Relaxed surfaces of Zn7MgSn2Pb2O8 (P1)

Miller indices refer to the conventional cell with roughly a = 5.6 Å, b = 3.3 Å, c = 17.2 Å, alpha = 85.6°, beta = 83.3°, gamma = 90.0°. A slab's termination, or an adsorbate's site, needn't be the most stable one. Unless it was free, the lattice is the bulk crystal's, which may come from another functional.

A (001) slab (1 Mg, 8 O, 2 Pb, 2 Sn and 7 Zn atoms), relaxed in RPBE with the first 12 atoms held:
20
Lattice="3.3456 0 0 0.0116 5.7303 0 0 0 29.8837" pbc="T T F"
Sn 2.525 1.548 10.672
Sn 1.454 4.422 11.231
Zn 1.648 1.106 13.44
O 1.598 4.757 13.496
O 3.326 1.863 14.26
Zn 3.272 3.929 14.273
Zn 3.305 1.854 16.322
O 3.29 3.931 16.329
O 1.631 1.063 17.076
Zn 1.618 4.732 17.074
Zn 1.624 1.067 19.132
O 1.619 4.727 19.157
Pb 1.991 2.533 7.63
Pb 0.25 5.394 8.157
O 3.296 1.857 19.819
Zn 3.293 3.843 19.799
O 3.295 3.964 21.918
Zn 3.292 1.905 22.014
Mg 1.623 4.903 22.232
O 1.619 1.061 22.518

A (001) slab with H added as an adsorbate (1 H, 2 Mg, 16 O, 4 Pb, 4 Sn and 14 Zn atoms), relaxed in RPBE with the first 36 atoms held:
41
Lattice="-3.3339 5.7303 0 -3.3572 -5.7303 0 0 0 29.8837" pbc="T T F"
O -5.072 1.061 6.116
O -1.727 1.061 6.116
Mg -5.08 -0.828 6.402
Mg -1.735 -0.828 6.402
Zn -3.411 -3.825 6.62
Zn -3.399 1.905 6.62
O -3.408 -1.767 6.715
O -3.396 3.964 6.715
O -3.407 -3.874 8.815
Zn -3.41 -1.887 8.834
O -3.395 1.857 8.815
Zn -3.398 3.843 8.834
O -5.083 -1.004 9.477
O -1.738 -1.004 9.477
Zn -5.067 1.067 9.502
Zn -1.721 1.067 9.502
Zn -5.085 -0.998 11.56
Zn -1.739 -0.998 11.56
O -5.061 1.063 11.558
O -1.715 1.063 11.558
Zn -3.398 -3.877 12.312
O -3.413 -1.799 12.305
Zn -3.387 1.854 12.312
O -3.401 3.931 12.305
O -3.377 -3.868 14.374
Zn -3.431 -1.801 14.361
O -3.365 1.863 14.374
Zn -3.42 3.929 14.361
O -5.105 -0.973 15.138
O -1.759 -0.973 15.138
Zn -5.043 1.106 15.194
Zn -1.697 1.106 15.194
Sn -5.248 -1.308 17.403
Sn -1.903 -1.308 17.403
Sn -4.177 -4.183 17.962
Sn -4.166 1.548 17.962
H -3.492 -1.1 19.655
Pb -3.552 4.773 20.319
Pb -5.083 1.841 20.892
Pb -1.764 1.871 20.891
Pb -3.453 -1.028 21.576

A (001) slab with OH added as an adsorbate (1 H, 2 Mg, 17 O, 4 Pb, 4 Sn and 14 Zn atoms), relaxed in RPBE with the first 36 atoms held:
42
Lattice="-3.3339 5.7303 0 -3.3572 -5.7303 0 0 0 29.8837" pbc="T T F"
O -5.072 1.061 6.116
O -1.727 1.061 6.116
Mg -5.08 -0.828 6.402
Mg -1.735 -0.828 6.402
Zn -3.411 -3.825 6.62
Zn -3.399 1.905 6.62
O -3.408 -1.767 6.715
O -3.396 3.964 6.715
O -3.407 -3.874 8.815
Zn -3.41 -1.887 8.834
O -3.395 1.857 8.815
Zn -3.398 3.843 8.834
O -5.083 -1.004 9.477
O -1.738 -1.004 9.477
Zn -5.067 1.067 9.502
Zn -1.721 1.067 9.502
Zn -5.085 -0.998 11.56
Zn -1.739 -0.998 11.56
O -5.061 1.063 11.558
O -1.715 1.063 11.558
Zn -3.398 -3.877 12.312
O -3.413 -1.799 12.305
Zn -3.387 1.854 12.312
O -3.401 3.931 12.305
O -3.377 -3.868 14.374
Zn -3.431 -1.801 14.361
O -3.365 1.863 14.374
Zn -3.42 3.929 14.361
O -5.105 -0.973 15.138
O -1.759 -0.973 15.138
Zn -5.043 1.106 15.194
Zn -1.697 1.106 15.194
Sn -5.248 -1.308 17.403
Sn -1.903 -1.308 17.403
Sn -4.177 -4.183 17.962
Sn -4.166 1.548 17.962
Pb -2.408 0.57 20.527
Pb -5.777 0.422 20.576
Pb -4.204 3.321 21.249
Pb -4.44 -2.46 22.038
O -3.088 3.427 23.411
H -3.253 2.64 23.96

A (001) slab (2 Mg, 16 O, 4 Pb, 4 Sn and 14 Zn atoms), relaxed in RPBE with the first 36 atoms held:
40
Lattice="-3.3339 5.7303 0 -3.3572 -5.7303 0 0 0 29.8837" pbc="T T F"
O -5.072 1.061 6.116
O -1.727 1.061 6.116
Mg -5.08 -0.828 6.402
Mg -1.735 -0.828 6.402
Zn -3.411 -3.825 6.62
Zn -3.399 1.905 6.62
O -3.408 -1.767 6.715
O -3.396 3.964 6.715
O -3.407 -3.874 8.815
Zn -3.41 -1.887 8.834
O -3.395 1.857 8.815
Zn -3.398 3.843 8.834
O -5.083 -1.004 9.477
O -1.738 -1.004 9.477
Zn -5.067 1.067 9.502
Zn -1.721 1.067 9.502
Zn -5.085 -0.998 11.56
Zn -1.739 -0.998 11.56
O -5.061 1.063 11.558
O -1.715 1.063 11.558
Zn -3.398 -3.877 12.312
O -3.413 -1.799 12.305
Zn -3.387 1.854 12.312
O -3.401 3.931 12.305
O -3.377 -3.868 14.374
Zn -3.431 -1.801 14.361
O -3.365 1.863 14.374
Zn -3.42 3.929 14.361
O -5.105 -0.973 15.138
O -1.759 -0.973 15.138
Zn -5.043 1.106 15.194
Zn -1.697 1.106 15.194
Sn -5.248 -1.308 17.403
Sn -1.903 -1.308 17.403
Sn -4.177 -4.183 17.962
Sn -4.166 1.548 17.962
Pb -3.136 -0.439 20.367
Pb -3.124 5.294 20.37
Pb -4.747 -3.291 20.922
Pb -4.733 2.442 20.916
